Relaxed crystal structures

Sr3Fe2Si3O12 (Ia-3d), relaxed in r2SCAN+U:
{"group": "Ia-3d", "cell": {"a": 12.378}, "sites": [["Sr", "24c", 0.125, 0, 0.25], ["Fe", "16a", 0, 0, 0], ["Si", "24d", 0.375, 0, 0.25], ["O", "96h", 0.0432, 0.0443, 0.6542]]}

Ba4SrFeW2O12 (C2/m), relaxed in r2SCAN+U:
{"group": "C2/m", "cell": {"a": 10.121, "b": 5.945, "c": 10.36, "beta": 107.84}, "sites": [["Ba", "4i", 0.1259, 0, 0.3865], ["Ba", "4i", 0.3779, 0, 0.1487], ["Sr", "2a", 0, 0, 0], ["Fe", "2d", 0, 0.5, 0.5], ["W", "4i", 0.2549, 0, 0.741], ["O", "4i", 0.1698, 0, 0.8794], ["O", "4i", 0.3604, 0, 0.607], ["O", "8j", 0.12, 0.2712, 0.1648], ["O", "8j", 0.1309, 0.2294, 0.6372]]}

Ba4SrZnW2O12 (R-3), relaxed in r2SCAN+U:
{"group": "R-3", "cell": {"a": 5.875, "c": 29.627}, "sites": [["Sr", "3a", 0, 0, 0], ["Zn", "3b", 0, 0, 0.5], ["W", "6c", 0, 0, 0.2456], ["Ba", "6c", 0, 0, 0.1279], ["Ba", "6c", 0, 0, 0.3842], ["O", "18f", 0.3629, 0.2063, 0.0509], ["O", "18f", 0.5238, 0.5061, 0.1254]]}

Ba4SrFeW2O12 (P2/m), relaxed in r2SCAN+U:
{"group": "P2/m", "cell": {"a": 5.86, "b": 8.547, "c": 5.877, "beta": 90.86}, "sites": [["Ba", "2i", 0, 0.2598, 0], ["Ba", "2l", 0.5, 0.2603, 0.5], ["Sr", "1c", 0, 0, 0.5], ["Fe", "1e", 0.5, 0.5, 0], ["W", "1d", 0.5, 0, 0], ["W", "1f", 0, 0.5, 0.5], ["O", "2j", 0.5, 0.2311, 0], ["O", "2k", 0, 0.278, 0.5], ["O", "2m", 0.2139, 0, 0.8431], ["O", "2m", 0.3435, 0, 0.2834], ["O", "2n", 0.2257, 0.5, 0.2633], ["O", "2n", 0.2446, 0.5, 0.7328]]}

Ba4SrFeTa2O12 (C2/m), relaxed in r2SCAN+U:
{"group": "C2/m", "cell": {"a": 10.142, "b": 5.886, "c": 10.531, "beta": 109.3}, "sites": [["Ba", "4i", 0.1278, 0, 0.387], ["Ba", "4i", 0.3819, 0, 0.1546], ["Sr", "2a", 0, 0, 0], ["Fe", "2d", 0, 0.5, 0.5], ["Ta", "4i", 0.2504, 0, 0.7444], ["O", "4i", 0.1623, 0, 0.8752], ["O", "4i", 0.3815, 0, 0.5995], ["O", "8j", 0.1191, 0.2667, 0.1703], ["O", "8j", 0.1244, 0.2435, 0.6242]]}

Ba4SrFeSb2O12 (R-3m), relaxed in r2SCAN+U:
{"group": "R-3m", "cell": {"a": 5.883, "c": 29.724}, "sites": [["Ba", "6c", 0, 0, 0.1259], ["Ba", "6c", 0, 0, 0.3806], ["Sr", "3a", 0, 0, 0], ["Fe", "3b", 0, 0, 0.5], ["Sb", "6c", 0, 0, 0.2446], ["O", "18h", 0.1563, 0.8437, 0.7178], ["O", "18h", 0.1652, 0.8348, 0.2057]]}

Ba4SrFeOs2O12 (P4), relaxed in r2SCAN+U:
{"group": "P4", "cell": {"a": 5.778, "c": 8.622}, "sites": [["Ba", "2c", 0, 0.5, 0], ["Ba", "2c", 0, 0.5, 0.468], ["Sr", "1a", 0, 0, 0.7331], ["Fe", "1b", 0.5, 0.5, 0.2555], ["Os", "1a", 0, 0, 0.2332], ["Os", "1b", 0.5, 0.5, 0.7353], ["O", "1a", 0, 0, 0.009], ["O", "1a", 0, 0, 0.4566], ["O", "1b", 0.5, 0.5, 0.4806], ["O", "1b", 0.5, 0.5, 0.9611], ["O", "4d", 0.2147, 0.654, 0.7288], ["O", "4d", 0.2417, 0.2505, 0.232]]}

Ba4SrFeRu2O12 (P4), relaxed in r2SCAN+U:
{"group": "P4", "cell": {"a": 5.768, "c": 8.623}, "sites": [["Ba", "2c", 0, 0.5, 0], ["Ba", "2c", 0, 0.5, 0.4642], ["Sr", "1a", 0, 0, 0.7305], ["Fe", "1b", 0.5, 0.5, 0.2546], ["Ru", "1a", 0, 0, 0.2303], ["Ru", "1b", 0.5, 0.5, 0.7379], ["O", "1a", 0, 0, 0.0077], ["O", "1a", 0, 0, 0.4523], ["O", "1b", 0.5, 0.5, 0.4739], ["O", "1b", 0.5, 0.5, 0.9604], ["O", "4d", 0.2152, 0.6523, 0.7274], ["O", "4d", 0.2431, 0.2512, 0.229]]}

Ba4SrFeSb2O12 (I4/mmm), relaxed in r2SCAN+U:
{"group": "I4/mmm", "cell": {"a": 8.418, "c": 8.244}, "sites": [["Sr", "2a", 0, 0, 0], ["Fe", "2b", 0, 0, 0.5], ["Sb", "4c", 0, 0.5, 0], ["Ba", "8f", 0.25, 0.25, 0.25], ["O", "4e", 0, 0, 0.286], ["O", "8i", 0.2737, 0, 0], ["O", "8j", 0.2425, 0.5, 0], ["O", "4d", 0, 0.5, 0.25]]}

Ba4SrFeSb2O12 (I4/mmm), relaxed in r2SCAN+U:
{"group": "I4/mmm", "cell": {"a": 8.473, "c": 8.351}, "sites": [["Sr", "2a", 0, 0, 0], ["Fe", "2b", 0, 0, 0.5], ["Sb", "4c", 0, 0.5, 0], ["Ba", "8f", 0.25, 0.25, 0.25], ["O", "4e", 0, 0, 0.2789], ["O", "8i", 0.2746, 0, 0], ["O", "8j", 0.2377, 0.5, 0], ["O", "4d", 0, 0.5, 0.25]]}

Ba4SrFeSb2O12 (Fmm2), relaxed in r2SCAN+U:
{"group": "Fmm2", "cell": {"a": 8.213, "b": 11.997, "c": 12.019}, "sites": [["Sr", "4a", 0, 0, 0.0042], ["Fe", "4a", 0, 0, 0.5293], ["Sb", "8c", 0, 0.2513, 0.2517], ["Ba", "8d", 0.2402, 0, 0.2618], ["Ba", "8b", 0.25, 0.25, 0.0013], ["O", "8d", 0.2879, 0, 1.0077], ["O", "8c", 0, 0.1432, 0.1339], ["O", "8c", 0, 0.1313, 0.8602], ["O", "8c", 0, 0.126, 0.6297], ["O", "8c", 0, 0.1354, 0.368], ["O", "8b", 0.25, 0.25, 0.2486]]}

Ba4SrFeRu2O12 (Fmm2), relaxed in r2SCAN+U:
{"group": "Fmm2", "cell": {"a": 8.01, "b": 12.016, "c": 12.099}, "sites": [["Sr", "4a", 0, 0, 0.0049], ["Fe", "4a", 0, 0, 0.5429], ["Ru", "8c", 0, 0.2505, 0.253], ["Ba", "8d", 0.2397, 0, 0.2639], ["Ba", "8b", 0.25, 0.25, 0.0044], ["O", "8d", 0.29, 0, 0.0037], ["O", "8c", 0, 0.1414, 0.1375], ["O", "8c", 0, 0.1326, 0.8604], ["O", "8c", 0, 0.1273, 0.628], ["O", "8c", 0, 0.1415, 0.3623], ["O", "8b", 0.25, 0.25, 0.2482]]}

Ba4SrFeTa2O12 (Cm), relaxed in r2SCAN+U:
{"group": "Cm", "cell": {"a": 8.153, "b": 12.136, "c": 7.306, "beta": 123.52}, "sites": [["Sr", "2a", 0.0106, 0, 0.0128], ["Fe", "2a", 0.5434, 0, 0.0763], ["Ta", "4b", 0.2632, 0.2482, 0.512], ["Ba", "2a", 0.5185, 0, 0.5312], ["Ba", "2a", 0.0206, 0, 0.5239], ["Ba", "4b", 0.2643, 0.2488, 0.0178], ["O", "2a", 0.309, 0, 0.0347], ["O", "2a", 0.7161, 0, 0.0032], ["O", "4b", 0.1232, 0.1491, 0.2617], ["O", "4b", 0.861, 0.1282, 0.7132], ["O", "4b", 0.6399, 0.1247, 0.258], ["O", "4b", 0.3575, 0.1379, 0.7279], ["O", "4b", 0.5007, 0.2431, 0.4997]]}

Ba4SrFeSb2O12 (Aea2), relaxed in r2SCAN+U:
{"group": "Aea2", "cell": {"a": 8.2, "b": 12.027, "c": 12.028}, "sites": [["Ba", "8b", 0.2395, 0.0004, 0], ["Ba", "8b", 0.2489, 0.2514, 0.2613], ["Sr", "4a", 0, 0, 0.258], ["Fe", "4a", 0, 0, 0.731], ["Sb", "8b", 0.0005, 0.2514, 0.0107], ["O", "8b", 0.0106, 0.1315, 0.4022], ["O", "8b", 0.0112, 0.1362, 0.8947], ["O", "8b", 0.0107, 0.1437, 0.1287], ["O", "8b", 0.0139, 0.1258, 0.6322], ["O", "8b", 0.2115, 0.4902, 0.2539], ["O", "8b", 0.2496, 0.2632, 0.5141]]}

Ba4SrFeOs2O12 (C2/m), relaxed in r2SCAN+U:
{"group": "C2/m", "cell": {"a": 10.299, "b": 5.952, "c": 10.842, "beta": 112.11}, "sites": [["Sr", "2a", 0, 0, 0], ["Fe", "2d", 0, 0.5, 0.5], ["Os", "4i", 0.4333, 0, 0.2428], ["Ba", "4i", 0.7308, 0, 0.1612], ["Ba", "4i", 0.1323, 0, 0.3949], ["O", "4i", 0.2538, 0, 0.1094], ["O", "8j", 0.4976, 0.233, 0.1617], ["O", "4i", 0.6231, 0, 0.3934], ["O", "8j", 0.386, 0.2252, 0.3585]]}

Ba4SrFeOs2O12 (R-3m), relaxed in r2SCAN+U:
{"group": "R-3m", "cell": {"a": 5.812, "c": 29.454}, "sites": [["Ba", "6c", 0, 0, 0.1271], ["Ba", "6c", 0, 0, 0.3828], ["Sr", "3a", 0, 0, 0], ["Fe", "3b", 0, 0, 0.5], ["Os", "6c", 0, 0, 0.2444], ["O", "18h", 0.153, 0.847, 0.7181], ["O", "18h", 0.1642, 0.8358, 0.2064]]}
